Relaxed structures from a DFT study of SiC adsorbed on Al-terminated RuAl(100)

They can include metastable forms and reference structures, such as a clean host or a free molecule. Learned potentials proposed many of the starting structures, and made any amorphous part.

A slab (Al48CRu36Si), relaxed in rev-vdW-DF2 with the first 48 atoms held:
86
Lattice="10.7907 0 0 -4.1503 9.9606 0 0 0 25" pbc="T T F"
Al 0 0 6
Al 4.15 0.83 6
Al 8.3 1.66 6
Al 1.66 2.49 6
Al 5.81 3.32 6
Al -0.83 4.15 6
Al 3.32 4.98 6
Al 7.471 5.81 6
Al 0.83 6.64 6
Al 4.98 7.471 6
Al -1.66 8.3 6
Al 2.49 9.131 6
Ru 2.075 0.415 7.496
Ru 6.225 1.245 7.496
Ru -0.415 2.075 7.496
Ru 3.735 2.905 7.496
Ru 7.886 3.735 7.496
Ru 1.245 4.565 7.496
Ru 5.395 5.395 7.496
Ru -1.245 6.225 7.496
Ru 2.905 7.056 7.496
Ru 7.055 7.886 7.496
Ru 0.415 8.716 7.496
Ru 4.565 9.546 7.496
Al 0 0 8.993
Al 4.15 0.83 8.993
Al 8.3 1.66 8.993
Al 1.66 2.49 8.993
Al 5.81 3.32 8.993
Al -0.83 4.15 8.993
Al 3.32 4.98 8.993
Al 7.471 5.81 8.993
Al 0.83 6.64 8.993
Al 4.98 7.471 8.993
Al -1.66 8.3 8.993
Al 2.49 9.131 8.993
Ru 2.075 0.415 10.489
Ru 6.225 1.245 10.489
Ru -0.415 2.075 10.489
Ru 3.735 2.905 10.489
Ru 7.886 3.735 10.489
Ru 1.245 4.565 10.489
Ru 5.395 5.395 10.489
Ru -1.245 6.225 10.489
Ru 2.905 7.056 10.489
Ru 7.055 7.886 10.489
Ru 0.415 8.716 10.489
Ru 4.565 9.546 10.489
Al 5.828 3.316 11.945
Al 3.319 4.989 11.947
Al 7.481 5.796 11.945
Al 4.972 7.468 11.947
Al -0.004 0.007 11.999
Al 4.127 0.829 11.983
Al 8.33 1.655 11.972
Al 1.652 2.491 11.999
Al -0.814 4.125 11.972
Al 0.823 6.654 11.955
Al -1.668 8.322 11.983
Al 2.475 9.132 11.955
Ru 6.218 1.246 13.505
Ru 3.76 2.928 13.481
Ru 7.915 3.716 13.509
Ru 1.246 4.598 13.523
Ru 5.417 5.381 13.497
Ru -1.25 6.232 13.505
Ru 2.894 7.063 13.5
Ru 7.044 7.854 13.481
Ru 0.384 8.736 13.512
Ru 4.536 9.532 13.523
Ru 2.04 0.439 13.599
Ru -0.332 2.019 13.708
Al 8.267 1.643 14.772
Al 5.831 3.319 14.767
Al -0.827 4.188 14.772
Al 3.358 5.024 14.766
Al 7.479 5.791 14.767
Al 0.818 6.682 14.776
Al 4.955 7.418 14.766
Al 2.447 9.126 14.776
Al 4.191 0.883 14.878
Al -1.693 8.243 14.878
Al 1.876 2.779 14.963
Al 6.458 9.65 14.962
C 0.844 1.236 15.357
Si 2.167 0.355 16.328

A slab (Al48CRu36Si), relaxed in rev-vdW-DF2 with the first 48 atoms held:
86
Lattice="10.7907 0 0 -4.1503 9.9606 0 0 0 25" pbc="T T F"
Al 0 0 6
Al 4.15 0.83 6
Al 8.3 1.66 6
Al 1.66 2.49 6
Al 5.81 3.32 6
Al -0.83 4.15 6
Al 3.32 4.98 6
Al 7.471 5.81 6
Al 0.83 6.64 6
Al 4.98 7.471 6
Al -1.66 8.3 6
Al 2.49 9.131 6
Ru 2.075 0.415 7.496
Ru 6.225 1.245 7.496
Ru -0.415 2.075 7.496
Ru 3.735 2.905 7.496
Ru 7.886 3.735 7.496
Ru 1.245 4.565 7.496
Ru 5.395 5.395 7.496
Ru -1.245 6.225 7.496
Ru 2.905 7.056 7.496
Ru 7.055 7.886 7.496
Ru 0.415 8.716 7.496
Ru 4.565 9.546 7.496
Al 0 0 8.993
Al 4.15 0.83 8.993
Al 8.3 1.66 8.993
Al 1.66 2.49 8.993
Al 5.81 3.32 8.993
Al -0.83 4.15 8.993
Al 3.32 4.98 8.993
Al 7.471 5.81 8.993
Al 0.83 6.64 8.993
Al 4.98 7.471 8.993
Al -1.66 8.3 8.993
Al 2.49 9.131 8.993
Ru 2.075 0.415 10.489
Ru 6.225 1.245 10.489
Ru -0.415 2.075 10.489
Ru 3.735 2.905 10.489
Ru 7.886 3.735 10.489
Ru 1.245 4.565 10.489
Ru 5.395 5.395 10.489
Ru -1.245 6.225 10.489
Ru 2.905 7.056 10.489
Ru 7.055 7.886 10.489
Ru 0.415 8.716 10.489
Ru 4.565 9.546 10.489
Al 8.298 1.667 11.945
Al -0.826 4.139 11.948
Al 0.837 6.641 11.944
Al 2.478 9.13 11.948
Al 4.139 0.831 11.961
Al 1.665 2.48 11.961
Al 5.805 3.351 11.971
Al 3.351 4.987 11.971
Al 7.461 5.813 11.992
Al 4.986 7.463 11.991
Al -1.681 8.298 11.983
Al 6.647 9.94 11.983
Ru 2.063 0.396 13.516
Ru 6.211 1.251 13.501
Ru -0.416 2.062 13.512
Ru 3.744 2.918 13.519
Ru 7.89 3.722 13.513
Ru 1.257 4.554 13.501
Ru -1.219 6.21 13.477
Ru 2.891 7.054 13.513
Ru 0.404 8.709 13.512
Ru 4.541 9.564 13.477
Ru 7.034 7.853 13.598
Ru 5.455 5.485 13.713
Al 4.124 0.825 14.775
Al 8.293 1.656 14.765
Al 1.665 2.464 14.775
Al 5.818 3.291 14.775
Al -0.781 4.12 14.764
Al 3.291 4.976 14.775
Al 0.829 6.632 14.765
Al 2.443 9.164 14.764
Al 10.745 0.044 14.881
Al -1.602 8.273 14.879
Al 7.787 5.634 14.972
Al 4.697 7.695 14.972
C 6.236 6.657 15.359
Si 7.12 7.986 16.326

A slab (Al48CRu36Si), relaxed in rev-vdW-DF2 with the first 48 atoms held:
86
Lattice="10.7907 0 0 -4.1503 9.9606 0 0 0 25" pbc="T T F"
Al 0 0 6
Al 4.15 0.83 6
Al 8.3 1.66 6
Al 1.66 2.49 6
Al 5.81 3.32 6
Al -0.83 4.15 6
Al 3.32 4.98 6
Al 7.471 5.81 6
Al 0.83 6.64 6
Al 4.98 7.471 6
Al -1.66 8.3 6
Al 2.49 9.131 6
Ru 2.075 0.415 7.496
Ru 6.225 1.245 7.496
Ru -0.415 2.075 7.496
Ru 3.735 2.905 7.496
Ru 7.886 3.735 7.496
Ru 1.245 4.565 7.496
Ru 5.395 5.395 7.496
Ru -1.245 6.225 7.496
Ru 2.905 7.056 7.496
Ru 7.055 7.886 7.496
Ru 0.415 8.716 7.496
Ru 4.565 9.546 7.496
Al 0 0 8.993
Al 4.15 0.83 8.993
Al 8.3 1.66 8.993
Al 1.66 2.49 8.993
Al 5.81 3.32 8.993
Al -0.83 4.15 8.993
Al 3.32 4.98 8.993
Al 7.471 5.81 8.993
Al 0.83 6.64 8.993
Al 4.98 7.471 8.993
Al -1.66 8.3 8.993
Al 2.49 9.131 8.993
Ru 2.075 0.415 10.489
Ru 6.225 1.245 10.489
Ru -0.415 2.075 10.489
Ru 3.735 2.905 10.489
Ru 7.886 3.735 10.489
Ru 1.245 4.565 10.489
Ru 5.395 5.395 10.489
Ru -1.245 6.225 10.489
Ru 2.905 7.056 10.489
Ru 7.055 7.886 10.489
Ru 0.415 8.716 10.489
Ru 4.565 9.546 10.489
Al -0.003 0.004 11.969
Al 4.153 0.819 11.963
Al 8.308 1.662 11.975
Al 1.647 2.484 11.967
Al 5.821 3.322 11.963
Al -0.839 4.148 11.972
Al 3.321 4.994 11.967
Al 7.472 5.808 11.968
Al 0.828 6.65 11.972
Al 4.976 7.471 11.969
Al -1.657 8.3 11.968
Al 2.491 9.123 11.975
Ru 2.082 0.429 13.521
Ru 6.215 1.252 13.526
Ru 3.728 2.91 13.511
Ru 7.885 3.735 13.542
Ru 1.251 4.561 13.498
Ru 5.385 5.384 13.521
Ru -1.252 6.23 13.538
Ru 7.055 7.886 13.52
Ru 0.415 8.716 13.542
Ru 4.569 9.543 13.535
Ru -0.409 2.078 13.552
Ru 2.905 7.048 13.553
Al 0.016 0 14.793
Al 4.149 0.824 14.832
Al 8.29 1.655 14.793
Al 5.815 3.324 14.832
Al -0.81 4.159 14.791
Al 7.451 5.809 14.792
Al 0.83 6.619 14.791
Al 4.987 7.456 14.793
Al -1.667 8.319 14.792
Al 2.491 9.142 14.793
Al 1.645 2.499 14.88
Al 3.307 4.991 14.88
C 3.661 2.954 15.566
Si 3.296 3.198 17.25
